Relaxed point defects in K2GaInTe4 (I-42m)

Each is one defect in a periodic cell, named by the atoms that it adds and removes. Nearby atoms may have rearranged, and its site needn't be the most stable one. Unless it was free, the lattice is the bulk crystal's, which may come from another functional.

Ga in place of one K atom (Ga7In6K11Te24, charge +2), relaxed in r2SCAN+rVV10:
48
Lattice="-8.5571 8.5571 0 8.5571 8.5571 0 4.2786 4.2786 -10.737" pbc="T T T"
K 8.446 12.683 -10.706
Ga 4.262 12.775 -10.67
K 0.028 12.93 -10.696
In 8.19 17.051 -10.566
Te 5.264 6.167 -9.609
Te 5.754 14.307 -9.065
Te 2.791 19.882 -8.988
Te 7.054 9.996 -8.855
Te 2.82 11.445 -8.868
Te 1.434 15.672 -8.885
Te 1.225 6.978 -8.76
Te -1.541 10.222 -8.761
In 4.221 4.514 -7.306
K 4.26 8.651 -7.292
Ga 8.563 8.595 -7.214
K 4.306 17.011 -7.174
K 8.471 12.746 -7.091
Ga -0.086 8.846 -7.013
In 4.38 12.889 -7.021
K 0.206 13.017 -7.039
Te 1.601 18.608 -5.608
Te -1.367 7.167 -5.467
Te 1.55 10.143 -5.472
Te -2.764 11.582 -5.484
Te 7.154 7.153 -5.444
Te 2.762 5.809 -5.322
Te 5.847 11.283 -5.184
Te 3.102 14.314 -4.912
Ga 4.298 4.341 -3.706
K 4.165 8.478 -3.65
K -4.044 8.751 -3.657
In 0.334 17.04 -3.708
K 0.001 12.824 -3.553
K 0.136 4.24 -3.487
In 0.146 8.58 -3.517
Ga 4.469 12.617 -3.395
Te 5.763 5.778 -2.004
Te -5.659 11.387 -2.006
Te 6.911 9.66 -1.808
Te 2.76 11.284 -1.83
Te -1.431 9.974 -1.653
Te 1.412 6.995 -1.596
Te 1.58 15.6 -1.644
Te -2.446 5.221 -1.393
In 4.26 4.341 -0.071
Ga -0.119 16.863 -0.093
Ga -1.339 3.039 -0.034
K -0.117 12.803 0.001

Ga in place of one K atom (Ga7In6K11Te24, charge +1, atomic moments summing to 0.6 μB), relaxed in r2SCAN+rVV10:
48
Lattice="-8.5571 8.5571 0 8.5571 8.5571 0 4.2786 4.2786 -10.737" pbc="T T T"
Ga 3.41 7.904 -10.714
K 8.494 12.73 -10.728
K 0.034 12.847 -10.704
K 4.196 17.095 -10.723
In 8.38 17.134 -10.718
Ga 4.209 21.283 -10.727
Te 5.605 5.892 -9.266
Te 5.735 14.279 -9.102
Te 2.84 11.308 -9.011
Te 2.798 19.908 -8.973
Te 1.342 7.051 -8.859
Te 7.104 10.005 -8.81
Te -1.522 10.077 -8.794
Te 1.452 15.633 -8.822
K 4.323 8.559 -7.267
In 4.308 4.376 -7.188
Ga 0.01 17.117 -7.151
Ga -0.039 8.635 -7.117
In 4.311 12.822 -7.137
K 8.517 12.805 -7.095
K 0.024 12.901 -7.131
K 4.3 17.042 -7.144
Te 1.523 10.057 -5.554
Te 1.544 18.601 -5.535
Te -1.41 7.104 -5.443
Te 7.121 7.129 -5.404
Te 2.801 5.751 -5.266
Te -2.804 11.412 -5.305
Te 5.774 11.342 -5.222
Te 2.871 14.282 -5.176
Ga 4.258 4.263 -3.603
K 4.227 8.533 -3.624
K -4.189 8.564 -3.559
In 0.112 8.584 -3.564
K -0.01 12.814 -3.568
In 0.156 17.139 -3.605
K 0.077 4.262 -3.453
Ga 4.3 12.749 -3.54
Te 5.744 5.756 -1.959
Te -5.712 11.349 -1.88
Te 2.759 11.328 -1.869
Te -2.734 5.6 -1.802
Te 1.439 7.015 -1.654
Te 7.031 9.931 -1.668
Te -1.447 9.98 -1.673
Te 1.478 15.628 -1.638
In 4.284 4.307 -0.002
Ga -0.009 8.482 -0.005

In in place of one Te atom (Ga6In7K12Te23, charge +1), relaxed in r2SCAN+rVV10:
48
Lattice="-8.5571 8.5571 0 8.5571 8.5571 0 4.2786 4.2786 -10.737" pbc="T T T"
Ga 4.28 12.836 -10.719
K 8.599 12.807 -10.731
In 0 17.106 -10.73
K 4.26 17.153 -10.73
In 5.487 5.517 -9.213
Te 5.79 14.337 -9.12
Te 2.839 11.395 -8.99
Te 11.593 11.597 -9.016
Te 1.54 7.128 -8.83
Te 7.011 9.939 -8.841
Te -1.419 10.097 -8.839
Te 1.386 15.567 -8.832
Ga 8.481 8.482 -7.185
In 4.357 12.901 -7.159
K 8.559 12.87 -7.176
K 4.318 17.101 -7.179
Ga 0.044 8.599 -7.144
K 4.24 8.63 -7.048
K 0.08 12.797 -7.048
In -4.069 13.026 -6.833
Te 1.467 18.575 -5.66
Te -1.428 7.122 -5.481
Te 1.497 10.049 -5.476
Te -1.515 15.594 -5.459
Te 5.745 11.368 -5.255
Te 2.823 14.293 -5.258
Te 2.757 5.722 -5.07
Te -2.822 11.299 -5.063
In 0.04 17.141 -3.723
K 0.007 4.223 -3.61
K -4.324 8.554 -3.607
In 0.023 8.576 -3.558
Ga 4.245 12.794 -3.589
K 4.227 8.553 -3.544
K 0.008 12.784 -3.541
Ga -4.342 12.763 -3.436
Te -2.787 5.759 -2.02
Te 5.737 5.737 -1.887
Te 7.022 10.028 -1.861
Te 2.738 2.737 -1.771
Te 2.838 11.386 -1.802
Te 1.476 15.583 -1.842
Te 1.464 7.095 -1.651
Te -1.454 10.024 -1.655
Ga 8.445 8.456 -0.371
K -0.101 4.398 -0.096
K -4.153 8.452 -0.09
In -4.188 4.361 -0.01

In in place of one Te atom (Ga6In7K12Te23, charge +3), loosely relaxed in r2SCAN+rVV10:
48
Lattice="-8.5571 8.5571 0 8.5571 8.5571 0 4.2786 4.2786 -10.737" pbc="T T T"
In 0.037 8.596 -10.708
Ga 4.261 12.823 -10.707
Te 11.291 11.298 -9.082
Te 5.754 14.302 -9.087
Te 2.823 11.386 -8.98
Te 7.046 9.911 -8.887
In -1.818 15.291 -8.914
Te 1.354 15.609 -8.882
Te 1.482 7.087 -8.799
Te -1.478 10.049 -8.811
Ga 8.633 8.639 -7.165
K 8.394 12.92 -7.156
K 4.357 16.946 -7.157
Ga -0.023 8.546 -7.125
K 4.153 8.685 -7.071
K 0.132 12.71 -7.064
In 4.32 12.87 -7.123
In -4.737 12.366 -6.801
Te 10.121 10.123 -5.621
Te -1.447 15.655 -5.556
Te 1.451 10.006 -5.464
Te -1.466 7.1 -5.41
Te 2.798 5.786 -5.216
Te -2.769 11.354 -5.197
Te 5.747 11.361 -5.222
Te 2.807 14.304 -5.231
In 0.084 17.188 -3.691
K 0.023 4.344 -3.584
K -4.215 8.583 -3.578
K 4.194 8.631 -3.57
K 0.081 12.751 -3.565
Ga 4.248 12.809 -3.564
Ga 4.313 4.321 -3.547
In 0.008 8.566 -3.52
Te -2.815 5.741 -1.961
Te -2.668 14.444 -2.025
Te 2.871 2.878 -1.818
Te 7.085 10.048 -1.781
Te 2.822 11.38 -1.829
Te 1.492 15.651 -1.757
Te 1.463 7.077 -1.628
Te -1.478 10.027 -1.631
Ga 8.097 8.111 -0.453
K -0.173 4.377 -0.056
In 4.465 4.466 -0.124
K -4.176 8.388 -0.051
K 4.207 8.661 -0.021
K 0.11 12.767 -0.018

In in place of one Te atom (Ga6In7K12Te23, charge -1), relaxed in r2SCAN+rVV10:
48
Lattice="-8.5571 8.5571 0 8.5571 8.5571 0 4.2786 4.2786 -10.737" pbc="T T T"
In 8.564 8.687 -10.715
Ga -3.953 12.496 -10.67
K 8.738 12.786 -10.698
Ga 4.282 12.878 -10.721
K 4.198 17.109 -10.736
In 5.564 6.19 -9.568
Te 5.808 14.365 -9.122
Te 2.783 11.484 -8.984
Te -1.44 10.024 -8.859
Te 2.879 19.838 -8.942
Te 1.539 7.127 -8.81
Te 7.071 10.123 -8.793
Te 1.272 15.587 -8.803
In -4.003 13.107 -7.257
Ga 0.007 8.553 -7.161
In 4.359 12.939 -7.15
K 4.266 17.118 -7.161
K 4.305 8.573 -7.12
Ga 8.457 8.568 -7.118
K -0.086 12.823 -7.077
K 8.677 12.861 -7.141
Te 1.484 10.047 -5.529
Te 1.458 18.554 -5.523
Te -1.452 7.097 -5.449
Te 7.049 7.111 -5.381
Te 5.752 11.383 -5.252
Te 2.796 14.288 -5.258
Te 2.79 5.717 -5.179
Te -2.861 11.337 -5.205
K 0.04 4.19 -3.566
K -4.339 8.613 -3.6
In 0.023 8.598 -3.586
K 4.312 8.572 -3.551
K -0.042 12.71 -3.582
Ga -4.327 12.781 -3.572
Ga 4.237 12.792 -3.595
In 0.057 17.128 -3.502
Te -2.807 5.772 -2.026
Te -2.797 14.296 -1.973
Te 1.533 15.349 -1.897
Te 2.873 11.328 -1.818
Te 2.766 2.831 -1.739
Te 1.506 7.177 -1.666
Te -1.499 10.005 -1.668
Te 7.236 9.981 -1.526
K -0.134 4.661 -0.08
K -4.339 8.455 -0.074
In -4.182 4.32 -0.013

In in place of one Te atom (Ga6In7K12Te23, charge +2, atomic moments summing to 0.6 μB), relaxed in r2SCAN+rVV10:
48
Lattice="-8.5571 8.5571 0 8.5571 8.5571 0 4.2786 4.2786 -10.737" pbc="T T T"
In 0.078 8.636 -10.692
K 4.198 8.801 -10.71
K 0.252 12.758 -10.707
Ga 4.299 12.857 -10.667
In 0.092 17.197 -10.658
K 8.443 12.891 -10.639
K 4.346 16.997 -10.636
In -3.167 13.938 -10.354
Te 5.788 14.331 -9.026
Te 11.202 11.202 -8.875
Te 2.873 11.429 -8.904
Te 1.522 7.138 -8.786
Te 7.059 9.97 -8.781
Te -1.422 10.082 -8.793
Te 1.419 15.614 -8.772
In -4.13 12.964 -7.457
Ga 8.541 8.54 -7.093
Ga 0.039 8.6 -7.102
K 4.322 8.644 -7.058
K 0.101 12.877 -7.054
K 8.486 12.891 -7.114
K 4.333 17.037 -7.113
In 4.369 12.914 -7.043
Te 1.527 10.077 -5.481
Te 1.524 18.635 -5.533
Te 2.871 5.771 -5.423
Te -1.411 7.149 -5.399
Te -2.779 11.415 -5.41
Te -1.431 15.672 -5.322
Te 2.844 14.341 -5.156
Te 5.79 11.39 -5.145
Ga -4.399 12.713 -3.838
K 0.089 4.389 -3.595
K -4.164 8.643 -3.591
In 0.126 17.229 -3.577
In 0.081 8.63 -3.536
K 4.216 8.597 -3.546
K 0.052 12.763 -3.544
Ga 4.279 12.833 -3.512
Te -2.77 5.786 -1.931
Te -2.762 14.346 -1.916
Te 2.88 2.883 -1.818
Te 2.847 11.403 -1.778
Te 1.496 7.128 -1.622
Te -1.419 10.056 -1.63
Te 7.141 9.959 -1.499
Te 1.412 15.69 -1.488
Ga -1.099 16.01 -0.636

In in place of one K atom (Ga6In7K11Te24, charge +2), relaxed in r2SCAN+rVV10:
48
Lattice="-8.5571 8.5571 0 8.5571 8.5571 0 4.2786 4.2786 -10.737" pbc="T T T"
K 8.511 12.705 -10.726
K 0.044 12.886 -10.708
K 4.167 17.099 -10.732
In 8.212 17.154 -10.69
In 3.215 8.014 -10.621
Te 5.475 6.135 -9.405
Te 2.944 11.143 -9.077
Te 5.73 14.239 -9.112
Te 11.387 11.41 -8.993
Te 1.194 7.065 -8.806
Te 7.123 9.977 -8.805
Te -1.564 10.178 -8.77
Te 1.461 15.608 -8.838
In 4.285 4.495 -7.231
K 4.304 17.008 -7.175
Ga 0.041 17.104 -7.152
K 4.371 8.562 -7.096
Ga -0.097 8.74 -7.069
In 4.391 12.73 -7.135
K 8.525 12.773 -7.097
K 0.107 12.919 -7.092
Te 1.604 18.606 -5.578
Te -1.424 7.118 -5.463
Te 1.528 10.079 -5.529
Te -2.783 11.511 -5.391
Te -1.374 15.684 -5.372
Te 2.799 5.812 -5.272
Te 5.837 11.275 -5.195
Te 2.956 14.223 -5.169
Ga 4.294 4.318 -3.64
K 4.246 8.512 -3.567
K -4.15 8.613 -3.617
In 0.116 8.559 -3.57
K 0.003 12.82 -3.557
In 0.244 17.162 -3.627
K 0.117 4.263 -3.526
Ga 4.327 12.653 -3.534
Te -2.781 14.327 -1.953
Te 2.737 11.292 -1.866
Te -5.672 11.375 -1.943
Te -2.722 5.548 -1.729
Te 1.461 6.975 -1.683
Te -1.436 9.946 -1.668
Te 7.043 9.965 -1.718
Te 1.526 15.667 -1.622
In 4.298 4.3 -0.023
Ga 0.031 8.448 -0.041
Ga 8.48 8.49 -0.035

In in place of one K atom (Ga6In7K11Te24, charge +1, atomic moments summing to 0.6 μB), relaxed in r2SCAN+rVV10:
48
Lattice="-8.5571 8.5571 0 8.5571 8.5571 0 4.2786 4.2786 -10.737" pbc="T T T"
In 3.634 8.297 -10.707
K 8.535 12.748 -10.735
K 0.018 12.846 -10.72
K 4.213 17.114 -10.731
In 8.419 17.145 -10.722
Te 5.659 5.879 -9.22
Te 5.741 14.274 -9.106
Te 2.859 11.269 -9.033
Te 11.373 11.378 -9.007
Te 1.396 7.09 -8.857
Te 7.095 10.002 -8.819
Te -1.504 10.062 -8.788
Te 1.457 15.628 -8.83
In 4.318 4.361 -7.184
K 4.343 8.535 -7.168
K 4.297 17.049 -7.155
Ga 0 17.104 -7.159
Ga -0.023 8.602 -7.12
In 4.343 12.804 -7.141
K 8.535 12.818 -7.132
K 0.01 12.883 -7.135
Te 1.531 18.594 -5.558
Te 1.512 10.035 -5.524
Te -1.43 7.087 -5.445
Te -1.432 15.669 -5.404
Te 2.809 5.751 -5.269
Te -2.805 11.393 -5.294
Te 5.776 11.327 -5.215
Te 2.86 14.264 -5.218
K 0.066 4.265 -3.553
Ga 4.259 4.26 -3.601
In 0.088 8.549 -3.559
K 4.238 8.523 -3.584
K -4.239 8.582 -3.577
Ga 4.274 12.745 -3.558
K 0.001 12.801 -3.571
In 0.126 17.161 -3.603
Te -2.805 14.304 -1.962
Te -2.785 5.67 -1.873
Te 2.773 11.324 -1.857
Te -5.734 11.367 -1.877
Te -1.45 9.978 -1.672
Te 7.082 10.011 -1.67
Te 1.477 15.642 -1.659
Te 1.423 6.987 -1.627
In 4.292 4.306 -0.006
Ga -0.009 8.499 -0.004
Ga -0.039 17.061 -0.003

One K vacancy (Ga16In16K31Te64, charge -1), relaxed in r2SCAN+rVV10:
127
Lattice="-17.1142 0 0 0 -17.1142 0 -8.5571 -8.5571 14.316" pbc="T T T"
Ga -0.004 -17.115 0.008
In -12.857 -12.837 0.004
K -8.547 -12.837 0.005
In -4.246 -12.841 0.006
Ga -8.559 -8.551 0.002
Ga -0.001 -8.555 0.003
K -12.824 -8.537 0.007
K -4.278 -8.538 0
K -17.108 -4.281 0.004
In -12.831 -4.28 0.003
K -8.549 -4.282 0.003
In -4.285 -4.28 0.006
K -12.828 0.001 0.001
Ga -8.56 -0.005 0.005
K -4.283 -0.004 0.008
Te -15.635 -15.661 1.649
Te -1.481 -10.009 1.646
Te -7.097 -15.659 1.679
Te -10.013 -10.012 1.685
Te -15.652 -7.078 1.678
Te -7.09 -7.087 1.677
Te -10.022 -1.472 1.685
Te -1.464 -1.481 1.688
Te -2.854 -14.353 1.907
Te -11.359 -14.291 1.91
Te -5.748 -11.385 1.909
Te -14.254 -11.321 1.9
Te -11.361 -5.741 1.912
Te -2.82 -5.743 1.916
Te -14.294 -2.811 1.913
Te -5.754 -2.817 1.916
K -17.112 -12.83 3.184
In -17.082 -17.116 3.562
K -12.833 -17.101 3.577
In -8.56 -17.122 3.593
K -4.28 -17.134 3.593
Ga -4.302 -12.888 3.569
Ga -12.82 -12.795 3.565
K -8.554 -12.824 3.585
In -17.15 -8.559 3.557
K -4.264 -8.575 3.578
K -12.821 -8.544 3.59
In -8.555 -8.549 3.593
K -17.113 -4.267 3.584
Ga -12.837 -4.279 3.587
K -8.555 -4.27 3.62
Ga -4.289 -4.285 3.592
Te -14.309 -14.271 5.219
Te -19.916 -11.408 5.213
Te -19.937 -19.931 5.264
Te -11.37 -19.928 5.26
Te -5.763 -14.324 5.279
Te -11.356 -11.356 5.268
Te -5.746 -5.75 5.273
Te -14.295 -5.741 5.27
Te -15.647 -18.583 5.496
Te -7.103 -18.587 5.508
Te -18.58 -15.657 5.457
Te -10.028 -15.648 5.493
Te -15.648 -10.012 5.454
Te -7.085 -10.02 5.494
Te -18.583 -7.086 5.49
Te -10.01 -7.079 5.507
K -17.106 -12.845 7.042
Ga -17.131 -17.109 7.146
In -21.383 -12.839 7.147
In -12.848 -12.836 7.146
Ga -17.101 -8.559 7.142
In -12.825 -21.398 7.179
In -4.292 -21.389 7.182
K -21.396 -17.109 7.167
K -12.845 -17.098 7.155
Ga -8.574 -17.116 7.182
K -8.551 -12.839 7.167
K -21.384 -8.555 7.159
Ga -8.55 -8.559 7.179
K -12.827 -8.541 7.164
K -17.108 -4.283 7.16
K -8.553 -21.396 7.282
Te -18.586 -18.575 8.834
Te -15.668 -15.632 8.816
Te -7.087 -15.643 8.829
Te -18.561 -10.034 8.818
Te -10.031 -10.028 8.836
Te -15.64 -7.098 8.828
Te -10.016 -18.572 8.876
Te -7.099 -7.103 8.865
Te -5.754 -19.953 9.112
Te -14.316 -19.914 9.054
Te -19.921 -14.308 9.057
Te -11.378 -14.296 9.059
Te -14.305 -11.363 9.059
Te -5.737 -11.373 9.058
Te -19.911 -5.752 9.055
Te -11.361 -5.713 9.11
K -17.111 -21.384 10.743
K -21.388 -17.13 10.748
In -17.118 -17.107 10.734
K -12.834 -17.103 10.736
Ga -21.386 -12.842 10.73
K -17.111 -12.825 10.7
Ga -12.846 -12.832 10.733
K -8.556 -12.827 10.74
K -21.381 -8.576 10.734
In -17.112 -8.566 10.734
K -12.827 -8.546 10.746
Ga -21.375 -21.426 10.76
Ga -12.857 -21.353 10.762
In -8.52 -17.113 10.767
In -8.598 -8.556 10.767
K -8.556 -21.395 11.14
Te -22.806 -22.908 12.423
Te -14.307 -22.849 12.424
Te -19.913 -19.935 12.416
Te -11.41 -19.885 12.42
Te -22.847 -14.3 12.411
Te -14.31 -14.295 12.415
Te -19.917 -11.377 12.407
Te -11.38 -11.371 12.408
Te -18.575 -24.212 12.643
Te -15.651 -18.569 12.642
Te -18.582 -15.639 12.644
Te -10.017 -15.631 12.641
Te -24.212 -10.034 12.644
Te -15.648 -10.03 12.646
Te -10.04 -24.216 12.681
Te -24.187 -18.565 12.676
